Relaxed structures from a DFT study of interstitial Cl in amorphous In-Ga oxide (In:Ga = 2:1)

They can include metastable forms and reference structures, such as a clean host or a free molecule. Learned potentials proposed many of the starting structures, and made any amorphous part.

A periodic cell (ClGa24In48O108, charge -1), relaxed in r2SCAN:
181
Lattice="13.2815 0 0 0 13.2815 0 0 0 13.2815" pbc="T T T"
O 10.035 8.487 0.132
O 8.279 4.984 0.217
O 12.76 9.217 0.199
Ga 7.005 12.049 0.198
In 8.602 1.514 0.295
Ga 1.645 1.613 0.294
O 5.398 3.921 0.282
In 9.986 6.312 0.278
In 0.078 11.214 0.271
O 8.747 12.713 0.308
In 11.946 0.693 0.402
In 3.497 12.046 0.422
In 4.857 1.878 0.535
O 13.203 2.391 0.543
Ga 12.609 4.147 0.59
In 3.2 4.884 0.626
O 6.936 7.716 0.61
O 4.347 6.701 0.742
In 3.235 8.691 0.669
O 2.125 10.625 0.964
O 11.515 12.048 1.023
O 5.401 12.068 1.178
O 2.78 2.879 1.339
Ga 6.955 4.323 1.301
O 10.436 1.71 1.395
O 12.134 6.828 1.397
In 8.466 8.796 1.558
O 7.657 10.762 1.68
O 7.591 2.63 1.753
In 11.765 8.84 1.993
O 4.722 9.252 1.954
In 9.655 11.848 2.074
Cl 1.107 0.079 2.207
O 11.944 4.282 2.296
O 9.608 6.911 2.29
In 5.591 7.357 2.392
O 2.064 8.209 2.444
O 5.05 1.411 2.561
O 2.624 5.193 2.573
O 6.607 5.469 2.693
O 10.017 9.759 2.735
O 13.14 10.505 2.691
In 5.788 10.798 2.811
In 10.777 2.789 3.126
In 1.92 10.227 3.082
O 8.778 0.144 3.213
In 7.013 1.208 3.207
Ga 2.748 3.369 3.27
In 11.414 6.003 3.345
O 7.239 8.245 3.412
Ga 2.615 6.789 3.464
O 3.589 11.439 3.698
In 8.266 6.302 3.756
In 4.034 0.166 3.883
O 9.643 4.646 3.897
O 11.881 8.015 4.007
O 6.197 12.625 4.018
O 2.583 1.579 4.07
O 4.36 7.002 4.075
Ga 12.527 11.598 4.063
O 10.726 11.805 4.116
O 12.335 1.744 4.205
O 1.151 3.543 4.251
O 4.271 3.782 4.348
Ga 0.857 1.582 4.658
O 6.945 2.484 4.849
O 1.36 6.608 4.794
O 5.789 10.118 4.822
In 10.402 9.453 4.876
O 0.498 12.619 4.927
O 9.954 2.197 5.038
In 9.653 0.063 5.077
O 12.237 5.272 5.247
Ga 7.275 8.925 5.194
O 1.846 9.834 5.178
Ga 0.788 4.92 5.35
In 5.114 5.495 5.301
O 9.009 7.806 5.295
Ga 5.179 2.566 5.412
In 8.525 3.708 5.484
O 7.232 5.502 5.52
In 0.238 8.267 5.495
O 12.608 10.232 5.496
O 8.215 10.576 5.529
Ga 6.72 11.797 5.578
O 4.704 0.863 5.774
In 3.808 10.648 5.752
Ga 11.783 1.932 5.982
Ga 0.806 11.261 6.201
O 11.115 0.31 6.535
O 0.43 1.697 6.528
O 8.163 12.865 6.575
Ga 11.453 5.75 6.841
O 11.877 7.601 6.798
O 6.781 8.193 6.835
O 5.115 3.694 6.877
O 9.718 5.106 6.942
O 3.819 6.041 6.851
O 10.349 10.068 6.918
O 5.438 11.672 6.942
O 2.439 11.937 6.911
O 4.155 9.123 7.028
O 1.273 4.559 7.088
In 8.274 6.722 7.115
O 11.607 3.295 7.264
Ga 8.915 11.132 7.336
Ga 3.189 7.663 7.429
O 1.383 7.975 7.359
O 8.319 2.878 7.513
In 4.74 0.201 7.791
In 1.38 0.283 7.849
In 3.249 4.264 7.891
O 13.195 11.879 7.939
Ga 10.97 8.748 7.983
O 3.083 1.469 8.131
Ga 9.956 3.506 8.162
In 5.876 9.611 8.157
In 8.358 0.782 8.403
In 0.098 3.36 8.43
In 6.502 3.603 8.506
O 9.608 7.647 8.546
In 11.513 13.246 8.51
O 6.283 1.425 8.596
O 7.252 5.627 8.613
O 12.175 5.629 8.576
O 7.684 10.583 8.573
O 9.761 12.178 8.745
In 0.157 7.259 8.851
O 10.225 1.678 8.991
O 13.158 1.167 9.216
O 3.875 7.497 9.174
O 12.358 9.067 9.153
O 2.009 3.465 9.414
O 4.723 4.525 9.441
In 5.626 6.511 9.518
O 4.834 10.512 9.679
In 0.289 10.756 9.698
O 9.889 4.2 9.872
O 6.591 8.376 10.023
O 2.145 9.981 10.027
O 4.38 13.172 9.958
O 1.699 12.73 10.088
O 7.901 0.076 10.339
In 3.016 1.593 10.26
O 1.376 6.45 10.277
In 8.58 7.991 10.319
Ga 3.32 11.545 10.267
In 8.421 11.39 10.399
O 12.637 3.807 10.472
In 11.319 5.582 10.625
O 6.784 3.32 10.651
In 6.177 1.086 10.828
In 2.728 8.075 10.753
O 9.6 9.737 10.755
In 10.906 2.492 10.873
Ga 0.344 0.588 11.078
In 1.38 4.442 11.168
Ga 5.038 4.127 11.369
O 9.339 6.378 11.376
O 12.129 7.359 11.369
Ga 5.421 10.04 11.353
O 12.527 10.972 11.448
O 4.546 2.3 11.47
In 8.297 4.472 11.465
O 6.072 5.816 11.506
O 11.795 0.79 11.551
O 1.482 2.058 11.636
In 11.311 9.288 11.847
O 3.337 4.816 11.871
O 6.93 10.937 11.939
O 9.199 2.603 11.984
O 4.618 8.481 12.018
O 3.919 11.077 11.976
O 1.936 7.925 12.619
O 11.279 4.822 12.721
Ga 5.682 7.104 12.74
O 0.621 13.126 12.806
O 6.515 0.755 12.924
In 0.12 7.122 13.047
O 3.25 0.682 13.238
O 0.833 5.077 13.172

A periodic cell (ClGa24In48O108, charge -1), relaxed in HSE06:
181
Lattice="13.2815 0 0 0 13.2815 0 0 0 13.2815" pbc="T T T"
O 3.245 0.702 0.076
O 9.958 8.444 0.078
O 8.267 4.958 0.18
O 12.702 9.243 0.213
In 0.05 11.215 0.229
Ga 7 12.065 0.192
In 8.65 1.515 0.31
Ga 1.653 1.665 0.31
O 5.395 3.9 0.282
In 9.926 6.315 0.254
O 8.732 12.729 0.343
In 3.473 12.052 0.417
In 11.994 0.705 0.451
In 4.896 1.861 0.536
O 13.205 2.439 0.484
Ga 12.61 4.187 0.587
In 3.21 4.889 0.636
O 6.928 7.707 0.607
O 4.33 6.715 0.735
In 3.213 8.693 0.702
O 2.106 10.655 0.991
O 11.502 12.05 1.003
O 5.386 12.04 1.152
Ga 6.956 4.308 1.282
O 10.466 1.713 1.429
O 2.769 2.917 1.353
O 12.213 6.88 1.465
In 8.461 8.794 1.545
O 7.589 2.61 1.729
O 7.656 10.754 1.677
O 4.732 9.245 1.943
In 11.822 8.86 2.052
In 9.661 11.84 2.071
Cl 0.897 0.192 2.212
O 11.955 4.301 2.298
O 9.617 6.888 2.276
In 5.595 7.35 2.381
O 2.084 8.241 2.48
O 5.091 1.398 2.555
O 2.626 5.212 2.575
O 6.629 5.473 2.655
O 10.028 9.747 2.705
O 13.147 10.5 2.742
In 5.784 10.799 2.795
In 10.81 2.81 3.143
In 1.923 10.255 3.105
O 8.787 0.12 3.225
In 7.042 1.204 3.211
Ga 2.758 3.383 3.273
In 11.421 6.019 3.339
O 7.239 8.23 3.401
Ga 2.617 6.799 3.477
In 8.269 6.291 3.739
O 3.58 11.469 3.71
In 4.062 0.181 3.881
O 9.651 4.648 3.905
O 2.58 1.561 4.006
O 11.858 8.03 4.05
O 6.206 12.622 4.01
O 4.374 6.98 4.063
Ga 12.523 11.573 4.118
O 10.722 11.768 4.142
O 12.358 1.801 4.234
O 1.204 3.553 4.303
O 4.291 3.79 4.34
Ga 0.879 1.597 4.665
O 6.96 2.485 4.841
O 1.355 6.623 4.801
O 5.777 10.118 4.8
In 10.353 9.434 4.856
O 0.504 12.606 4.939
O 9.961 2.193 5.03
In 9.673 0.064 5.074
O 12.24 5.273 5.249
Ga 7.25 8.913 5.181
O 1.875 9.842 5.189
In 5.112 5.498 5.314
O 8.99 7.789 5.278
Ga 5.199 2.581 5.403
Ga 0.789 4.936 5.369
In 8.538 3.702 5.482
O 7.228 5.487 5.496
In 0.243 8.277 5.516
O 8.195 10.556 5.524
O 12.645 10.228 5.554
Ga 6.719 11.786 5.565
O 4.698 0.889 5.764
In 3.82 10.652 5.767
Ga 11.805 1.936 5.997
Ga 0.835 11.264 6.213
O 11.129 0.315 6.525
O 0.45 1.681 6.536
O 8.186 12.852 6.56
Ga 11.453 5.733 6.848
O 11.899 7.574 6.805
O 6.772 8.182 6.816
O 5.105 3.692 6.878
O 9.719 5.095 6.946
O 3.823 6.043 6.861
O 10.334 10.037 6.887
O 5.429 11.698 6.917
O 2.444 11.938 6.939
O 1.268 4.562 7.108
In 8.256 6.708 7.097
O 4.166 9.13 7.05
O 11.619 3.289 7.283
Ga 8.916 11.118 7.32
Ga 3.203 7.668 7.449
O 1.396 7.961 7.366
O 8.326 2.869 7.51
In 4.739 0.222 7.773
In 1.377 0.279 7.874
In 3.247 4.269 7.896
Ga 10.973 8.726 7.954
O 13.196 11.881 7.968
O 3.076 1.469 8.136
Ga 9.958 3.493 8.162
In 5.886 9.576 8.182
In 8.359 0.768 8.383
In 0.104 3.354 8.449
In 6.497 3.592 8.499
O 9.589 7.651 8.509
O 7.671 10.588 8.548
In 11.514 13.23 8.49
O 6.292 1.425 8.582
O 7.216 5.605 8.566
O 12.164 5.633 8.593
O 9.77 12.156 8.727
In 0.163 7.241 8.834
O 10.222 1.65 8.983
O 12.361 9.04 9.122
O 13.14 1.165 9.224
O 3.861 7.474 9.199
O 2.006 3.479 9.422
O 4.719 4.501 9.443
In 5.617 6.483 9.518
O 4.831 10.502 9.686
In 0.264 10.721 9.69
O 9.921 4.163 9.879
O 4.388 13.176 9.928
O 6.611 8.321 9.956
O 2.132 9.996 10.016
O 1.712 12.754 10.072
In 3.027 1.603 10.249
Ga 3.308 11.562 10.231
O 7.888 0.052 10.301
O 1.358 6.485 10.301
In 8.587 7.966 10.29
In 8.403 11.372 10.368
O 12.645 3.81 10.488
O 6.791 3.324 10.646
In 11.325 5.571 10.644
In 6.182 1.073 10.811
In 10.932 2.448 10.849
In 2.72 8.105 10.761
O 9.568 9.723 10.752
Ga 0.366 0.585 11.093
In 1.381 4.469 11.167
O 9.318 6.341 11.329
Ga 5.033 4.117 11.376
In 8.332 4.419 11.449
O 12.096 7.365 11.392
Ga 5.379 10.104 11.386
O 12.503 10.931 11.427
O 4.562 2.277 11.46
O 6.012 5.827 11.508
O 11.832 0.798 11.597
O 1.516 2.036 11.638
O 3.324 4.774 11.892
In 11.265 9.278 11.863
O 6.918 10.96 11.929
O 9.246 2.577 11.99
O 4.615 8.522 12.022
O 3.883 11.133 11.956
O 1.912 7.994 12.624
O 11.271 4.883 12.748
Ga 5.663 7.129 12.733
O 0.654 13.089 12.798
O 6.519 0.743 12.901
In 0.103 7.154 13.048
O 0.819 5.121 13.153
